Relaxed structures: P42/nmc ZrO2(100) on Cmcm Ca3VN3(100)

3 cells of ZrO2(100) on 1 of Ca3VN3(100), with [001] along [001]; the film is strained by −3.0% and −4.4% in the plane and +3.3% along its normal. The learned potential PET-MAD placed the film on the substrate, for up to three pairs of terminations. DFT then relaxed up to 6 Å on each side of the interface, with the rest of the substrate held and the rest of the film rigid, and the same atoms of each slab alone.

The interface (36 Ca, 36 N, 66 O, 12 V and 33 Zr atoms), relaxed in r2SCAN+rVV10:
183
Lattice="5.0464 0 0 0 10.3174 0 0 0 60.48" pbc="T T F"
Ca 3.779 1.052 7.525
Ca 1.253 9.262 7.528
N 1.248 1.168 7.81
N 3.774 9.152 7.817
V 1.262 2.07 9.343
V 3.784 8.243 9.344
N 1.251 3.869 9.433
Ca 3.778 4.103 9.441
Ca 1.256 6.209 9.431
N 3.774 6.444 9.427
N 1.257 1.303 10.986
N 3.781 9.006 10.99
Ca 3.783 1.162 11.148
Ca 1.259 9.144 11.15
Ca 1.256 3.953 11.795
Ca 3.779 6.368 11.795
N 3.777 3.891 11.942
N 1.251 6.432 11.939
Ca 1.262 1.119 13.566
N 3.785 1.311 13.566
V 3.785 3.124 13.566
V 1.262 7.194 13.566
N 1.262 9.007 13.566
Ca 3.785 9.199 13.566
N 3.785 3.875 15.209
N 1.262 6.442 15.209
Ca 1.262 3.966 15.382
Ca 3.785 6.351 15.382
Ca 3.785 1.192 15.998
Ca 1.262 9.125 15.998
N 1.262 1.284 16.171
N 3.785 9.034 16.171
V 1.262 2.035 17.814
N 1.262 3.848 17.814
Ca 3.785 4.04 17.814
Ca 1.262 6.277 17.814
N 3.785 6.47 17.814
V 3.785 8.282 17.814
N 1.262 1.284 19.457
N 3.785 9.034 19.457
Ca 3.785 1.192 19.629
Ca 1.262 9.125 19.629
Ca 1.262 3.966 20.246
Ca 3.785 6.351 20.246
N 3.785 3.875 20.418
N 1.262 6.442 20.418
Ca 1.262 1.119 22.062
N 3.785 1.311 22.062
V 3.785 3.124 22.062
V 1.262 7.194 22.062
N 1.262 9.007 22.062
Ca 3.785 9.199 22.062
N 3.785 3.875 23.705
N 1.262 6.442 23.705
Ca 1.262 3.966 23.877
Ca 3.785 6.351 23.877
Ca 3.785 1.192 24.494
Ca 1.262 9.125 24.494
N 1.262 1.284 24.666
N 3.785 9.034 24.666
V 1.262 2.035 26.309
N 1.262 3.848 26.309
Ca 3.785 4.04 26.309
Ca 1.262 6.277 26.309
N 3.785 6.47 26.309
V 3.785 8.282 26.309
N 3.804 9.017 27.917
N 1.274 1.365 27.963
Ca 3.793 1.06 28.3
Ca 1.264 9.276 28.265
Ca 1.249 3.763 28.644
Ca 3.838 6.596 28.847
N 3.684 3.953 29.138
N 1.309 6.585 29.272
N 3.845 1.283 30.653
V 3.843 3.032 30.687
V 1.458 7.653 30.744
N 1.179 9.362 30.7
Ca 1.326 1.313 31.107
Ca 1.635 4.972 31.234
Ca 3.921 9.305 31.63
N 2.486 7.074 32.09
N 3.208 3.747 32.207
Ca 4.341 5.765 32.488
O 1.275 1.752 33.404
O 1.102 5.189 33.607
O 3.401 8.974 34.029
Zr 2.282 3.5 34.072
Zr 2.036 7.065 34.194
O 0.873 8.818 34.243
O 3.553 1.795 34.45
O 3.471 5.46 34.428
Zr 2.084 0.222 34.463
Zr 4.584 8.783 35.837
O 0.571 3.603 35.928
O 0.619 6.913 35.861
O 0.684 0.36 35.982
O 3.104 7.274 36.121
Zr 4.417 1.952 36.245
O 3.03 3.63 36.176
Zr 4.449 5.304 36.194
O 3.165 0.067 36.259
O 0.796 8.785 37.774
Zr 2.022 7.131 37.949
Zr 1.985 0.148 38.01
O 0.813 1.924 38.013
O 3.36 1.914 38.03
Zr 1.938 3.64 37.987
O 0.831 5.362 37.962
O 3.392 5.387 37.985
O 3.362 8.786 38.11
O 0.486 0.201 39.857
O 2.962 0.202 39.856
Zr 4.433 1.92 39.856
O 0.486 3.64 39.857
O 2.962 3.641 39.856
Zr 4.433 5.359 39.856
O 0.486 7.08 39.857
O 2.962 7.08 39.856
Zr 4.433 8.798 39.856
Zr 1.95 0.195 41.713
O 0.85 1.915 41.713
O 3.419 1.913 41.713
Zr 1.95 3.634 41.713
O 0.85 5.354 41.713
O 3.419 5.353 41.713
Zr 1.95 7.073 41.713
O 0.85 8.793 41.713
O 3.419 8.792 41.713
O 0.486 0.201 43.57
O 2.962 0.202 43.569
Zr 4.433 1.92 43.569
O 0.486 3.64 43.57
O 2.962 3.641 43.569
Zr 4.433 5.359 43.569
O 0.486 7.08 43.57
O 2.962 7.08 43.569
Zr 4.433 8.798 43.569
Zr 1.95 0.195 45.426
O 0.85 1.915 45.427
O 3.419 1.913 45.427
Zr 1.95 3.634 45.426
O 0.85 5.354 45.427
O 3.419 5.353 45.427
Zr 1.95 7.073 45.426
O 0.85 8.793 45.427
O 3.419 8.792 45.427
O 0.486 0.201 47.284
O 2.962 0.202 47.283
Zr 4.433 1.92 47.283
O 0.486 3.64 47.284
O 2.962 3.641 47.283
Zr 4.433 5.359 47.283
O 0.486 7.08 47.284
O 2.962 7.08 47.283
Zr 4.433 8.798 47.283
Zr 1.896 0.2 49.027
Zr 1.896 3.639 49.027
Zr 1.896 7.078 49.027
O 0.854 1.92 49.062
O 0.854 5.359 49.062
O 0.854 8.798 49.062
O 3.413 1.922 49.181
O 3.413 5.361 49.181
O 3.413 8.8 49.181
O 2.68 0.201 51.009
O 2.68 3.64 51.009
O 2.68 7.079 51.009
O 0.173 0.2 51.061
O 0.173 3.639 51.061
O 0.173 7.079 51.061
Zr 4.027 1.92 51.289
Zr 4.027 5.359 51.289
Zr 4.027 8.798 51.289
Zr 1.469 0.201 52.647
Zr 1.469 3.64 52.647
Zr 1.469 7.079 52.647
O 2.764 1.922 52.92
O 2.764 5.361 52.92
O 2.764 8.8 52.92
O 0.307 1.92 53.004
O 0.307 5.359 53.004
O 0.307 8.798 53.004

The strained slab of P42/nmc ZrO2(100) alone (66 O and 33 Zr atoms), relaxed in r2SCAN+rVV10:
99
Lattice="5.0464 0 0 0 10.3174 0 0 0 32" pbc="T T F"
O 0.431 1.929 6.582
O 0.431 5.368 6.582
O 0.431 8.807 6.582
O 2.899 1.929 6.655
O 2.899 5.368 6.655
O 2.899 8.807 6.655
Zr 1.605 0.209 6.918
Zr 1.605 3.648 6.918
Zr 1.605 7.087 6.918
Zr 4.167 1.929 8.29
Zr 4.167 5.368 8.29
Zr 4.167 8.807 8.29
O 0.318 0.209 8.519
O 0.318 3.648 8.519
O 0.318 7.087 8.519
O 2.822 0.209 8.553
O 2.822 3.648 8.553
O 2.822 7.087 8.553
O 3.526 1.929 10.388
O 3.526 5.368 10.388
O 3.526 8.807 10.388
Zr 2.012 0.209 10.528
O 0.962 1.929 10.494
Zr 2.012 3.648 10.528
O 0.962 5.368 10.494
Zr 2.012 7.087 10.528
O 0.962 8.807 10.494
O 0.603 0.209 12.287
O 3.08 0.21 12.286
Zr 4.551 1.928 12.286
O 0.603 3.648 12.287
O 3.08 3.649 12.286
Zr 4.551 5.367 12.286
O 0.603 7.088 12.287
O 3.08 7.088 12.286
Zr 4.551 8.806 12.286
Zr 2.067 0.203 14.143
O 0.967 1.923 14.143
O 3.537 1.921 14.143
Zr 2.067 3.642 14.143
O 0.967 5.362 14.143
O 3.537 5.361 14.143
Zr 2.067 7.081 14.143
O 0.967 8.801 14.143
O 3.537 8.8 14.143
O 0.603 0.209 16.001
O 3.08 0.21 16
Zr 4.551 1.928 16
O 0.603 3.648 16.001
O 3.08 3.649 16
Zr 4.551 5.367 16
O 0.603 7.088 16.001
O 3.08 7.088 16
Zr 4.551 8.806 16
Zr 2.067 0.203 17.857
O 0.967 1.923 17.857
O 3.537 1.921 17.857
Zr 2.067 3.642 17.857
O 0.967 5.362 17.857
O 3.537 5.361 17.857
Zr 2.067 7.081 17.857
O 0.967 8.801 17.857
O 3.537 8.8 17.857
O 0.603 0.209 19.714
O 3.08 0.21 19.713
Zr 4.551 1.928 19.713
O 0.603 3.648 19.714
O 3.08 3.649 19.713
Zr 4.551 5.367 19.713
O 0.603 7.088 19.714
O 3.08 7.088 19.713
Zr 4.551 8.806 19.713
Zr 2.013 0.208 21.457
O 0.971 1.928 21.492
Zr 2.013 3.647 21.457
O 0.971 5.367 21.492
Zr 2.013 7.086 21.457
O 0.971 8.806 21.492
O 3.531 1.93 21.611
O 3.531 5.369 21.611
O 3.531 8.809 21.611
O 2.798 0.209 23.44
O 2.798 3.648 23.44
O 2.798 7.087 23.44
O 0.29 0.208 23.491
O 0.29 3.648 23.491
O 0.29 7.087 23.491
Zr 4.144 1.928 23.719
Zr 4.144 5.367 23.719
Zr 4.144 8.806 23.719
Zr 1.586 0.209 25.077
Zr 1.586 3.648 25.077
Zr 1.586 7.087 25.077
O 2.882 1.93 25.35
O 2.882 5.369 25.35
O 2.882 8.808 25.35
O 0.424 1.928 25.435
O 0.424 5.367 25.435
O 0.424 8.806 25.435
